Relaxed crystal structures

Ti3Al (Fm-3m), relaxed in r2SCAN:
{"group": "Fm-3m", "cell": {"a": 6.462}, "sites": [["Al", "4a", 0, 0, 0], ["Ti", "4b", 0.5, 0.5, 0.5], ["Ti", "8c", 0.25, 0.25, 0.25]]}

Ti3Al (Fm-3m), relaxed in LDA:
{"group": "Fm-3m", "cell": {"a": 6.301}, "sites": [["Al", "4a", 0, 0, 0], ["Ti", "4b", 0.5, 0.5, 0.5], ["Ti", "8c", 0.25, 0.25, 0.25]]}

LiTi2Al (Fm-3m), relaxed in r2SCAN:
{"group": "Fm-3m", "cell": {"a": 6.391}, "sites": [["Al", "4a", 0, 0, 0], ["Li", "4b", 0.5, 0.5, 0.5], ["Ti", "8c", 0.25, 0.25, 0.25]]}

LiCa2Zn (Fm-3m), relaxed in r2SCAN:
{"group": "Fm-3m", "cell": {"a": 7.553}, "sites": [["Zn", "4a", 0, 0, 0], ["Li", "4b", 0.5, 0.5, 0.5], ["Ca", "8c", 0.25, 0.25, 0.25]]}

Ca2MgAg (Fm-3m), relaxed in r2SCAN:
{"group": "Fm-3m", "cell": {"a": 7.633}, "sites": [["Ag", "4a", 0, 0, 0], ["Mg", "4b", 0.5, 0.5, 0.5], ["Ca", "8c", 0.25, 0.25, 0.25]]}

LiCa2Ag (Fm-3m), relaxed in r2SCAN:
{"group": "Fm-3m", "cell": {"a": 7.575}, "sites": [["Ag", "4a", 0, 0, 0], ["Li", "4b", 0.5, 0.5, 0.5], ["Ca", "8c", 0.25, 0.25, 0.25]]}

LiCa2Zn (Fm-3m), relaxed in LDA:
{"group": "Fm-3m", "cell": {"a": 7.296}, "sites": [["Zn", "4a", 0, 0, 0], ["Li", "4b", 0.5, 0.5, 0.5], ["Ca", "8c", 0.25, 0.25, 0.25]]}

LiCa2Zn (P4/mmm), relaxed in r2SCAN:
{"group": "P4/mmm", "cell": {"a": 3.732, "c": 7.987}, "sites": [["Zn", "1a", 0, 0, 0], ["Li", "1b", 0, 0, 0.5], ["Ca", "2h", 0.5, 0.5, 0.2206]]}

LiCa2Zn (Amm2), relaxed in r2SCAN:
{"group": "Amm2", "cell": {"a": 4.562, "b": 4.251, "c": 11.751}, "sites": [["Ca", "2a", 0, 0, 0.148], ["Zn", "2a", 0, 0, 0.4328], ["Ca", "2b", 0.5, 0, 0.8555], ["Li", "2b", 0.5, 0, 0.5602]]}

LiCa2Zn (Pmma), relaxed in r2SCAN:
{"group": "Pmma", "cell": {"a": 4.5, "b": 4.29, "c": 12.075}, "sites": [["Zn", "2e", 0.25, 0, 0.4426], ["Li", "2f", 0.25, 0.5, 0.931], ["Ca", "2e", 0.25, 0, 0.1723], ["Ca", "2f", 0.25, 0.5, 0.63]]}
